Relaxed surfaces of AgCaAsO4 (Pnma)

Miller indices refer to the conventional cell with roughly a = 11.6 Å, b = 6.7 Å, c = 5.2 Å. A slab's termination, or an adsorbate's site, needn't be the most stable one. Unless it was free, the lattice is the bulk crystal's, which may come from another functional.

A (201) slab (8 Ag, 8 As, 8 Ca and 32 O atoms), relaxed in r2SCAN with the first 20 atoms held:
56
Lattice="6.6309 0 0 0 15.821 0 0 0 23.0957" pbc="T T F"
As 1.658 2.927 8.919
O 0.338 4.003 8.923
O 2.978 4.003 8.923
O 4.973 1.525 9.216
As 4.973 7.229 9.239
O 4.973 8.774 9.934
Ca 4.973 3.669 10.059
O 1.658 1.876 10.235
O 1.658 9.818 10.202
Ag 0 0 10.298
Ag 3.315 0 10.298
O 4.973 6.003 10.393
O 4.973 13.944 10.36
Ca 1.658 12.152 10.536
O 1.658 7.047 10.661
As 1.658 8.592 11.356
O 1.658 14.296 11.379
O 3.653 11.818 11.672
O 6.293 11.818 11.672
As 4.973 12.894 11.676
O 5.049 1.587 6.356
O 1.738 13.471 6.351
O 1.553 10.658 6.702
Ca 1.695 15.672 6.839
Ag 3.954 3.386 6.941
As 1.659 12.185 7.414
O 1.788 2.024 7.506
As 5.015 0.662 7.745
Ag 0.441 9.124 7.713
O 3.714 15.368 7.786
O 6.321 15.385 7.808
O 3.604 7.139 8.236
O 6.361 7.155 8.239
Ca 4.982 13.369 8.188
Ag 3.193 9.539 8.33
O 3.044 12.165 8.44
O 0.371 12.393 8.517
Ca 1.651 6.05 8.754
Ca 4.911 9.771 11.844
O 6.267 3.402 12.077
O 3.598 3.671 12.162
Ag 3.436 6.266 12.262
O 0.258 8.698 12.346
Ca 1.67 2.45 12.408
O 3.016 8.645 12.37
O 3.022 0.444 12.747
O 0.419 0.44 12.862
Ag 6.187 6.721 12.881
As 1.724 15.156 12.851
O 5.102 13.797 13.089
As 4.989 3.635 13.184
Ag 0.645 12.461 13.645
Ca 5.006 0.152 13.756
O 5.114 5.161 13.894
O 4.9 2.351 14.249
O 1.813 14.219 14.229

A (201) slab with H2O added as an adsorbate (8 Ag, 8 As, 8 Ca, 2 H and 33 O atoms), relaxed in r2SCAN with the first 18 atoms held:
59
Lattice="6.6309 0 0 0 15.821 0 0 0 23.0957" pbc="T T F"
O 1.738 13.471 6.349
O 5.049 1.587 6.354
O 1.553 10.658 6.7
Ca 1.695 15.672 6.837
Ag 3.954 3.386 6.939
As 1.659 12.185 7.412
O 1.788 2.024 7.504
As 5.015 0.662 7.743
Ag 0.441 9.124 7.71
O 3.714 15.368 7.784
O 6.321 15.385 7.805
O 3.604 7.139 8.234
O 6.361 7.155 8.236
Ca 4.982 13.369 8.186
Ag 3.193 9.539 8.328
O 3.044 12.165 8.438
O 0.371 12.393 8.515
Ca 1.651 6.05 8.752
As 1.657 2.929 8.895
O 0.365 4.011 8.934
O 2.994 4.035 8.889
O 4.991 1.534 9.206
As 4.971 7.258 9.204
O 4.954 8.842 9.808
O 1.7 1.916 10.25
Ca 5.036 3.75 10.15
Ag 3.286 15.8 10.259
O 5.017 6.038 10.357
O 1.648 9.795 10.36
O 4.973 13.898 10.401
Ag 6.483 0.055 10.474
Ca 1.646 12.082 10.524
O 1.641 6.998 10.794
As 1.64 8.542 11.488
O 1.659 14.308 11.456
O 3.632 11.832 11.719
Ca 4.891 9.768 11.808
O 6.259 11.812 11.813
As 4.92 12.921 11.789
O 6.311 3.455 12.161
O 3.654 3.733 12.228
Ag 3.469 6.231 12.257
Ca 1.722 2.49 12.419
O 0.217 8.68 12.44
O 3.027 8.609 12.462
O 3.052 0.482 12.775
O 0.435 0.486 12.905
As 1.747 15.214 12.886
Ag 6.144 6.766 13.066
O 5.028 13.846 13.173
As 5.033 3.674 13.276
Ag 0.672 12.505 13.67
Ca 5.014 0.189 13.913
O 5.151 5.176 14.03
O 4.915 2.398 14.335
O 1.8 14.284 14.293
H 3.042 14.73 15.334
O 3.817 15.167 15.778
H 3.45 15.683 16.499

A (201) slab with H2O added as an adsorbate (8 Ag, 8 As, 8 Ca, 2 H and 33 O atoms), relaxed in r2SCAN with the first 18 atoms held:
59
Lattice="6.6309 0 0 0 15.821 0 0 0 23.0957" pbc="T T F"
O 1.738 13.471 6.349
O 5.049 1.587 6.354
O 1.553 10.658 6.7
Ca 1.695 15.672 6.837
Ag 3.954 3.386 6.939
As 1.659 12.185 7.412
O 1.788 2.024 7.504
As 5.015 0.662 7.743
Ag 0.441 9.124 7.71
O 3.714 15.368 7.784
O 6.321 15.385 7.805
O 3.604 7.139 8.234
O 6.361 7.155 8.236
Ca 4.982 13.369 8.186
Ag 3.193 9.539 8.328
O 3.044 12.165 8.438
O 0.371 12.393 8.515
Ca 1.651 6.05 8.752
As 1.662 2.933 8.898
O 0.366 4.013 8.933
O 2.996 4.045 8.876
O 4.988 1.529 9.206
As 4.972 7.255 9.204
O 4.951 8.837 9.814
Ca 5.032 3.74 10.136
Ag 3.204 15.774 10.186
O 1.722 1.945 10.265
Ag 6.53 0.05 10.424
O 5.021 6.032 10.353
O 1.643 9.791 10.379
O 4.985 13.884 10.411
Ca 1.647 12.079 10.526
O 1.603 6.993 10.785
O 1.683 14.297 11.415
As 1.618 8.528 11.494
O 3.636 11.816 11.723
Ca 4.876 9.756 11.818
O 6.262 11.796 11.833
As 4.925 12.906 11.794
O 6.262 3.35 12.16
O 3.655 3.839 12.241
Ag 3.457 6.231 12.222
Ca 1.723 2.501 12.496
O 3.013 8.567 12.465
O 0.197 8.661 12.451
O 3.058 0.476 12.723
O 0.429 0.455 12.834
As 1.76 15.195 12.86
Ag 6.143 6.742 13.091
O 5.021 13.831 13.183
As 5.027 3.677 13.277
Ag 0.733 12.51 13.648
Ca 5.028 0.176 13.757
O 5.295 5.107 14.115
O 4.776 2.383 14.329
O 1.834 14.29 14.263
O 2.167 2.722 14.842
H 3.156 2.642 14.865
H 1.919 3.392 15.483

A (201) slab with NH3 added as an adsorbate (8 Ag, 8 As, 8 Ca, 3 H, 1 N and 32 O atoms), relaxed in r2SCAN with the first 18 atoms held:
60
Lattice="6.6309 0 0 0 15.821 0 0 0 23.0957" pbc="T T F"
O 1.738 13.471 6.349
O 5.049 1.587 6.354
O 1.553 10.658 6.7
Ca 1.695 15.672 6.837
Ag 3.954 3.386 6.939
As 1.659 12.185 7.412
O 1.788 2.024 7.504
As 5.015 0.662 7.743
Ag 0.441 9.124 7.71
O 3.714 15.368 7.784
O 6.321 15.385 7.805
O 3.604 7.139 8.234
O 6.361 7.155 8.236
Ca 4.982 13.369 8.186
Ag 3.193 9.539 8.328
O 3.044 12.165 8.438
O 0.371 12.393 8.515
Ca 1.651 6.05 8.752
As 1.657 2.93 8.894
O 0.364 4.012 8.932
O 2.993 4.037 8.888
O 4.986 1.534 9.206
As 4.971 7.256 9.204
O 4.956 8.841 9.806
Ca 5.035 3.748 10.147
O 1.697 1.917 10.249
Ag 3.269 15.803 10.257
O 5.017 6.036 10.356
O 1.649 9.799 10.356
O 4.971 13.896 10.405
Ag 6.462 0.06 10.489
Ca 1.651 12.087 10.519
O 1.649 7.002 10.795
As 1.646 8.547 11.487
O 1.696 14.31 11.458
O 3.632 11.822 11.717
Ca 4.898 9.769 11.803
O 6.257 11.812 11.811
As 4.914 12.919 11.793
O 6.312 3.472 12.159
O 3.653 3.717 12.216
Ag 3.454 6.219 12.254
Ca 1.715 2.485 12.418
O 0.222 8.684 12.438
O 3.031 8.619 12.463
O 3.043 0.494 12.813
O 0.429 0.482 12.872
As 1.749 15.211 12.897
Ag 6.138 6.764 13.045
O 5.011 13.838 13.181
As 5.029 3.678 13.269
Ag 0.706 12.505 13.631
Ca 5.026 0.198 13.898
O 5.122 5.187 14.015
O 4.929 2.406 14.335
O 1.77 14.288 14.303
H 3.222 14.679 15.563
N 4.087 15.035 15.985
H 4.578 14.231 16.358
H 3.827 15.616 16.773

A (201) slab with NH3 added as an adsorbate (8 Ag, 8 As, 8 Ca, 3 H, 1 N and 32 O atoms), relaxed in r2SCAN with the first 18 atoms held:
60
Lattice="6.6309 0 0 0 15.821 0 0 0 23.0957" pbc="T T F"
O 1.738 13.471 6.349
O 5.049 1.587 6.354
O 1.553 10.658 6.7
Ca 1.695 15.672 6.837
Ag 3.954 3.386 6.939
As 1.659 12.185 7.412
O 1.788 2.024 7.504
As 5.015 0.662 7.743
Ag 0.441 9.124 7.71
O 3.714 15.368 7.784
O 6.321 15.385 7.805
O 3.604 7.139 8.234
O 6.361 7.155 8.236
Ca 4.982 13.369 8.186
Ag 3.193 9.539 8.328
O 3.044 12.165 8.438
O 0.371 12.393 8.515
Ca 1.651 6.05 8.752
As 1.662 2.935 8.897
O 0.364 4.012 8.927
O 2.994 4.051 8.871
O 4.986 1.531 9.205
As 4.972 7.258 9.204
O 4.953 8.842 9.809
Ca 5.028 3.748 10.128
Ag 3.184 15.771 10.176
O 1.74 1.954 10.268
O 5.019 6.04 10.36
O 1.659 9.789 10.389
O 4.987 13.887 10.413
Ag 6.488 0.098 10.466
Ca 1.647 12.08 10.524
O 1.602 6.987 10.783
O 1.682 14.304 11.415
As 1.622 8.519 11.494
O 3.638 11.811 11.718
Ca 4.876 9.751 11.816
O 6.264 11.792 11.83
As 4.927 12.901 11.792
O 6.249 3.312 12.085
Ag 3.456 6.221 12.245
O 3.663 3.877 12.314
O 0.198 8.652 12.447
Ca 1.736 2.521 12.508
O 3.019 8.543 12.468
O 3.048 0.487 12.736
O 0.429 0.456 12.855
As 1.759 15.197 12.861
Ag 6.176 6.71 13.064
O 5.023 13.818 13.185
As 5.078 3.631 13.278
Ag 0.73 12.517 13.645
Ca 5.014 0.168 13.761
O 5.465 5.037 14.127
O 4.873 2.34 14.319
O 1.84 14.291 14.266
N 1.464 3.421 14.854
H 0.838 4.227 14.854
H 2.352 3.711 15.25
H 1.049 2.766 15.507

A (201) slab (8 Ag, 8 As, 8 Ca and 32 O atoms), relaxed in r2SCAN with the first 18 atoms held:
56
Lattice="6.6309 0 0 0 15.821 0 0 0 23.0957" pbc="T T F"
O 1.738 13.471 6.349
O 5.049 1.587 6.354
O 1.553 10.658 6.7
Ca 1.695 15.672 6.837
Ag 3.954 3.386 6.939
As 1.659 12.185 7.412
O 1.788 2.024 7.504
As 5.015 0.662 7.743
Ag 0.441 9.124 7.71
O 3.714 15.368 7.784
O 6.321 15.385 7.805
O 3.604 7.139 8.234
O 6.361 7.155 8.236
Ca 4.982 13.369 8.186
Ag 3.193 9.539 8.328
O 3.044 12.165 8.438
O 0.371 12.393 8.515
Ca 1.651 6.05 8.752
As 1.656 2.934 8.891
O 0.361 4.013 8.929
O 2.993 4.04 8.882
O 4.985 1.531 9.207
As 4.971 7.258 9.205
O 4.954 8.842 9.81
Ca 5.031 3.752 10.146
O 1.702 1.925 10.246
Ag 3.235 15.772 10.21
Ag 6.497 0.044 10.445
O 5.017 6.038 10.357
O 1.65 9.782 10.37
O 4.992 13.879 10.407
Ca 1.651 12.073 10.527
O 1.646 6.981 10.796
O 1.695 14.314 11.423
As 1.645 8.522 11.492
O 3.642 11.815 11.72
Ca 4.9 9.752 11.819
O 6.269 11.802 11.839
As 4.928 12.906 11.796
O 6.298 3.442 12.152
O 3.644 3.754 12.25
Ag 3.482 6.227 12.282
Ca 1.716 2.489 12.414
O 0.222 8.655 12.446
O 3.035 8.586 12.466
O 0.426 0.473 12.847
O 3.041 0.501 12.767
As 1.752 15.204 12.873
Ag 6.162 6.743 13.089
O 5.016 13.842 13.176
As 5.034 3.661 13.28
Ag 0.732 12.509 13.658
Ca 5.018 0.184 13.799
O 5.186 5.145 14.06
O 4.917 2.358 14.311
O 1.812 14.299 14.277
